Relaxed surfaces of In4GeSe4 (Pa-3)

Miller indices refer to the conventional cell with roughly a = 12.8 Å. A slab's termination, or an adsorbate's site, needn't be the most stable one. Unless it was free, the lattice is the bulk crystal's, which may come from another functional.

A (100) slab with O added as an adsorbate (8 Ge, 32 In, 1 O and 32 Se atoms), relaxed in r2SCAN with the first 54 atoms held:
73
Lattice="12.686 0 0 0 12.686 0 0 0 26.8306" pbc="T T F"
Se 8.655 0.914 5.757
Se 10.374 7.257 5.757
In 11.066 0.575 6.441
In 7.963 6.918 6.441
Se 11.733 3.089 6.759
Se 7.296 9.432 6.759
In 9.037 3.05 7.118
In 9.992 9.393 7.118
Se 5.213 1.317 7.4
Se 1.13 7.66 7.4
Ge 7.431 4.921 7.98
Ge 11.598 11.264 7.98
Se 2.772 4.285 8.284
Se 3.571 10.628 8.284
In 5.207 3.564 8.582
In 1.136 9.907 8.582
In 3.296 0.419 8.767
In 3.047 6.762 8.767
In 12.205 2.945 9.382
In 6.824 9.288 9.382
Se 11.794 5.536 9.783
In 9.174 5.86 9.768
Se 7.235 11.879 9.783
In 9.855 12.203 9.768
Se 9.632 2.19 9.894
Se 9.397 8.533 9.894
Ge 1.377 1.323 10.364
Ge 4.966 7.666 10.364
Se 5.444 3.147 11.241
Se 0.899 9.49 11.241
In 2.844 2.952 11.799
In 3.499 9.295 11.799
In 5.833 5.686 11.931
In 0.51 12.029 11.931
Se 2.166 5.52 12.036
Se 4.177 11.863 12.036
Se 8.509 5.52 12.294
Se 10.52 11.863 12.294
In 12.176 5.686 12.4
In 6.853 12.029 12.4
In 9.187 2.952 12.532
In 9.842 9.295 12.532
Se 11.787 3.147 13.089
Se 7.242 9.49 13.089
Ge 7.72 1.323 13.967
Ge 11.309 7.666 13.967
Se 3.289 2.19 14.437
Se 3.054 8.533 14.437
Se 5.451 5.536 14.548
Se 0.892 11.879 14.548
In 2.831 5.86 14.562
In 3.512 12.203 14.562
In 5.862 2.945 14.949
In 0.481 9.288 14.949
O 8.529 0.625 15.351
In 9.374 6.721 15.536
In 11.586 3.61 15.736
In 7.557 9.974 15.732
In 10.346 0.069 16.037
Se 9.143 4.245 16.064
Se 10.098 10.293 16.234
Ge 5.31 11.293 16.331
Ge 1.137 4.922 16.382
Se 7.46 7.681 16.862
Se 11.955 1.531 17.198
In 2.735 3.031 17.248
In 3.723 9.405 17.201
Se 5.438 3.128 17.567
Se 1.022 9.454 17.562
In 4.849 0.603 17.898
In 1.682 6.94 17.89
Se 4.091 7.279 18.58
Se 2.472 0.924 18.689

A (100) slab with O added as an adsorbate (8 Ge, 32 In, 1 O and 32 Se atoms), relaxed in r2SCAN with the first 54 atoms held:
73
Lattice="12.686 0 0 0 12.686 0 0 0 26.8306" pbc="T T F"
Se 8.655 0.914 5.757
Se 10.374 7.257 5.757
In 11.066 0.575 6.441
In 7.963 6.918 6.441
Se 11.733 3.089 6.759
Se 7.296 9.432 6.759
In 9.037 3.05 7.118
In 9.992 9.393 7.118
Se 5.213 1.317 7.4
Se 1.13 7.66 7.4
Ge 7.431 4.921 7.98
Ge 11.598 11.264 7.98
Se 2.772 4.285 8.284
Se 3.571 10.628 8.284
In 5.207 3.564 8.582
In 1.136 9.907 8.582
In 3.296 0.419 8.767
In 3.047 6.762 8.767
In 12.205 2.945 9.382
In 6.824 9.288 9.382
Se 11.794 5.536 9.783
In 9.174 5.86 9.768
Se 7.235 11.879 9.783
In 9.855 12.203 9.768
Se 9.632 2.19 9.894
Se 9.397 8.533 9.894
Ge 1.377 1.323 10.364
Ge 4.966 7.666 10.364
Se 5.444 3.147 11.241
Se 0.899 9.49 11.241
In 2.844 2.952 11.799
In 3.499 9.295 11.799
In 5.833 5.686 11.931
In 0.51 12.029 11.931
Se 2.166 5.52 12.036
Se 4.177 11.863 12.036
Se 8.509 5.52 12.294
Se 10.52 11.863 12.294
In 12.176 5.686 12.4
In 6.853 12.029 12.4
In 9.187 2.952 12.532
In 9.842 9.295 12.532
Se 11.787 3.147 13.089
Se 7.242 9.49 13.089
Ge 7.72 1.323 13.967
Ge 11.309 7.666 13.967
Se 3.289 2.19 14.437
Se 3.054 8.533 14.437
Se 5.451 5.536 14.548
Se 0.892 11.879 14.548
In 2.831 5.86 14.562
In 3.512 12.203 14.562
In 5.862 2.945 14.949
In 0.481 9.288 14.949
In 9.73 0.37 15.479
In 9.387 6.765 15.564
In 11.564 3.556 15.753
In 7.649 9.975 15.793
Se 10.146 10.567 15.868
Ge 5.825 11.875 16.034
Se 9.144 4.301 16.091
O 4.143 10.996 16.295
Ge 1.16 4.807 16.372
Se 11.566 1.309 16.934
Se 7.498 7.719 16.94
In 3.433 9.282 17.09
In 2.825 2.976 17.226
Se 5.473 3.401 17.543
Se 0.833 9.317 17.596
In 1.625 6.807 17.929
In 5.228 0.814 17.996
Se 4.07 7.331 18.541
Se 2.72 0.828 18.58

A (100) slab with S added as an adsorbate (8 Ge, 32 In, 1 S and 32 Se atoms), relaxed in r2SCAN with the first 54 atoms held:
73
Lattice="12.686 0 0 0 12.686 0 0 0 26.8306" pbc="T T F"
Se 8.655 0.914 5.757
Se 10.374 7.257 5.757
In 11.066 0.575 6.441
In 7.963 6.918 6.441
Se 11.733 3.089 6.759
Se 7.296 9.432 6.759
In 9.037 3.05 7.118
In 9.992 9.393 7.118
Se 5.213 1.317 7.4
Se 1.13 7.66 7.4
Ge 7.431 4.921 7.98
Ge 11.598 11.264 7.98
Se 2.772 4.285 8.284
Se 3.571 10.628 8.284
In 5.207 3.564 8.582
In 1.136 9.907 8.582
In 3.296 0.419 8.767
In 3.047 6.762 8.767
In 12.205 2.945 9.382
In 6.824 9.288 9.382
Se 11.794 5.536 9.783
In 9.174 5.86 9.768
Se 7.235 11.879 9.783
In 9.855 12.203 9.768
Se 9.632 2.19 9.894
Se 9.397 8.533 9.894
Ge 1.377 1.323 10.364
Ge 4.966 7.666 10.364
Se 5.444 3.147 11.241
Se 0.899 9.49 11.241
In 2.844 2.952 11.799
In 3.499 9.295 11.799
In 5.833 5.686 11.931
In 0.51 12.029 11.931
Se 2.166 5.52 12.036
Se 4.177 11.863 12.036
Se 8.509 5.52 12.294
Se 10.52 11.863 12.294
In 12.176 5.686 12.4
In 6.853 12.029 12.4
In 9.187 2.952 12.532
In 9.842 9.295 12.532
Se 11.787 3.147 13.089
Se 7.242 9.49 13.089
Ge 7.72 1.323 13.967
Ge 11.309 7.666 13.967
Se 3.289 2.19 14.437
Se 3.054 8.533 14.437
Se 5.451 5.536 14.548
Se 0.892 11.879 14.548
In 2.831 5.86 14.562
In 3.512 12.203 14.562
In 5.862 2.945 14.949
In 0.481 9.288 14.949
In 9.41 6.691 15.545
In 9.519 0.358 15.669
In 11.491 3.493 15.736
In 7.458 9.727 15.734
Se 9.054 4.212 15.972
Se 9.868 10.562 16.029
Ge 0.963 4.982 16.274
Ge 5.262 11.08 16.294
Se 11.49 1.277 16.971
Se 7.531 7.529 16.988
In 2.572 3.103 17.061
In 3.594 9.364 17.362
Se 5.231 3.517 17.536
Se 0.887 9.406 17.582
In 1.536 6.887 17.909
S 6.462 12.203 17.89
In 4.789 1.122 18.343
Se 2.305 0.899 18.389
Se 3.9 7.222 18.736

A (100) slab with S added as an adsorbate (8 Ge, 32 In, 1 S and 32 Se atoms), relaxed in r2SCAN with the first 54 atoms held:
73
Lattice="12.686 0 0 0 12.686 0 0 0 26.8306" pbc="T T F"
Se 8.655 0.914 5.757
Se 10.374 7.257 5.757
In 11.066 0.575 6.441
In 7.963 6.918 6.441
Se 11.733 3.089 6.759
Se 7.296 9.432 6.759
In 9.037 3.05 7.118
In 9.992 9.393 7.118
Se 5.213 1.317 7.4
Se 1.13 7.66 7.4
Ge 7.431 4.921 7.98
Ge 11.598 11.264 7.98
Se 2.772 4.285 8.284
Se 3.571 10.628 8.284
In 5.207 3.564 8.582
In 1.136 9.907 8.582
In 3.296 0.419 8.767
In 3.047 6.762 8.767
In 12.205 2.945 9.382
In 6.824 9.288 9.382
Se 11.794 5.536 9.783
In 9.174 5.86 9.768
Se 7.235 11.879 9.783
In 9.855 12.203 9.768
Se 9.632 2.19 9.894
Se 9.397 8.533 9.894
Ge 1.377 1.323 10.364
Ge 4.966 7.666 10.364
Se 5.444 3.147 11.241
Se 0.899 9.49 11.241
In 2.844 2.952 11.799
In 3.499 9.295 11.799
In 5.833 5.686 11.931
In 0.51 12.029 11.931
Se 2.166 5.52 12.036
Se 4.177 11.863 12.036
Se 8.509 5.52 12.294
Se 10.52 11.863 12.294
In 12.176 5.686 12.4
In 6.853 12.029 12.4
In 9.187 2.952 12.532
In 9.842 9.295 12.532
Se 11.787 3.147 13.089
Se 7.242 9.49 13.089
Ge 7.72 1.323 13.967
Ge 11.309 7.666 13.967
Se 3.289 2.19 14.437
Se 3.054 8.533 14.437
Se 5.451 5.536 14.548
Se 0.892 11.879 14.548
In 2.831 5.86 14.562
In 3.512 12.203 14.562
In 5.862 2.945 14.949
In 0.481 9.288 14.949
In 9.348 6.753 15.526
In 9.653 0.424 15.552
In 11.581 3.577 15.749
In 7.463 9.94 15.744
Se 9.906 10.631 16.044
Se 9.137 4.287 16.059
Ge 1.116 4.939 16.333
Ge 5.228 11.253 16.366
Se 11.563 1.323 16.922
Se 7.448 7.685 16.92
In 3.624 9.329 17.133
In 2.7 3.084 17.261
Se 5.399 3.07 17.574
Se 0.985 9.388 17.579
In 4.693 0.564 17.898
In 1.358 6.821 18.089
Se 4.296 7.056 18.295
Se 2.294 0.94 18.598
S 2.829 6.947 20.009

A (100) slab (8 Ge, 32 In and 32 Se atoms), relaxed in r2SCAN with the first 54 atoms held:
72
Lattice="12.686 0 0 0 12.686 0 0 0 26.8306" pbc="T T F"
Se 8.655 0.914 5.757
Se 10.374 7.257 5.757
In 11.066 0.575 6.441
In 7.963 6.918 6.441
Se 11.733 3.089 6.759
Se 7.296 9.432 6.759
In 9.037 3.05 7.118
In 9.992 9.393 7.118
Se 5.213 1.317 7.4
Se 1.13 7.66 7.4
Ge 7.431 4.921 7.98
Ge 11.598 11.264 7.98
Se 2.772 4.285 8.284
Se 3.571 10.628 8.284
In 5.207 3.564 8.582
In 1.136 9.907 8.582
In 3.296 0.419 8.767
In 3.047 6.762 8.767
In 12.205 2.945 9.382
In 6.824 9.288 9.382
Se 11.794 5.536 9.783
In 9.174 5.86 9.768
Se 7.235 11.879 9.783
In 9.855 12.203 9.768
Se 9.632 2.19 9.894
Se 9.397 8.533 9.894
Ge 1.377 1.323 10.364
Ge 4.966 7.666 10.364
Se 5.444 3.147 11.241
Se 0.899 9.49 11.241
In 2.844 2.952 11.799
In 3.499 9.295 11.799
In 5.833 5.686 11.931
In 0.51 12.029 11.931
Se 2.166 5.52 12.036
Se 4.177 11.863 12.036
Se 8.509 5.52 12.294
Se 10.52 11.863 12.294
In 12.176 5.686 12.4
In 6.853 12.029 12.4
In 9.187 2.952 12.532
In 9.842 9.295 12.532
Se 11.787 3.147 13.089
Se 7.242 9.49 13.089
Ge 7.72 1.323 13.967
Ge 11.309 7.666 13.967
Se 3.289 2.19 14.437
Se 3.054 8.533 14.437
Se 5.451 5.536 14.548
Se 0.892 11.879 14.548
In 2.831 5.86 14.562
In 3.512 12.203 14.562
In 5.862 2.945 14.949
In 0.481 9.288 14.949
In 9.378 6.756 15.547
In 9.646 0.414 15.554
In 11.554 3.564 15.749
In 7.47 9.906 15.747
Se 9.118 4.283 16.045
Se 9.905 10.626 16.045
Ge 1.089 4.923 16.354
Ge 5.251 11.263 16.353
Se 11.557 1.315 16.926
Se 7.473 7.657 16.926
In 2.692 3.053 17.219
In 3.643 9.399 17.22
Se 5.388 3.091 17.572
Se 0.95 9.433 17.573
In 4.724 0.576 17.891
In 1.619 6.917 17.898
Se 2.312 0.918 18.58
Se 4.029 7.271 18.589
